Relaxed crystal structures

RhNbO4 (I41md), relaxed in HSE06:
{"group": "I4_1md", "cell": {"a": 6.667, "c": 5.977}, "sites": [["Rh", "4a", 0, 0, 0], ["Nb", "4a", 0, 0, 0.4843], ["O", "8b", 0, 0.1956, 0.7425], ["O", "8b", 0, 0.2022, 0.2604]]}

BiScO4 (P2/c), relaxed in HSEsol:
{"group": "P2/c", "cell": {"a": 4.856, "b": 5.732, "c": 5.261, "beta": 91.38}, "sites": [["Bi", "2e", 0, 0.1749, 0.25], ["Sc", "2f", 0.5, 0.6651, 0.25], ["O", "4g", 0.227, 0.1051, 0.9261], ["O", "4g", 0.2716, 0.3955, 0.4191]]}

NbSiO4 (I41/amd), relaxed in HSE06:
{"group": "I4_1/amd", "origin": 2, "cell": {"a": 6.598, "c": 5.844}, "sites": [["Nb", "4a", 0, 0.75, 0.125], ["Si", "4b", 0, 0.25, 0.375], ["O", "16h", 0, 0.0703, 0.1869]]}

NbSiO4 (Pmmn), relaxed in HSE06:
{"group": "Pmmn", "origin": 2, "cell": {"a": 6.005, "b": 5.643, "c": 8.177}, "sites": [["Nb", "4f", 0.0221, 0.25, 0.7561], ["Si", "2a", 0.25, 0.25, 0.1102], ["Si", "2b", 0.25, 0.75, 0.592], ["O", "4f", 0.0347, 0.25, 0.9907], ["O", "4f", 0.9667, 0.25, 0.5214], ["O", "4e", 0.25, 0.519, 0.7157], ["O", "4e", 0.25, 0.4969, 0.2182]]}

TaNbO4 (P21), relaxed in HSE06:
{"group": "P2_1", "cell": {"a": 5.948, "b": 4.846, "c": 5.697, "beta": 121.7}, "sites": [["Nb", "2a", 0.2312, 0.985, 0.7655], ["Ta", "2a", 0.7662, 0.0258, 0.7318], ["O", "2a", 0.1086, 0.2342, 0.968], ["O", "2a", 0.8695, 0.7808, 0.5247], ["O", "2a", 0.3961, 0.7044, 0.0466], ["O", "2a", 0.5912, 0.3047, 0.4478]]}
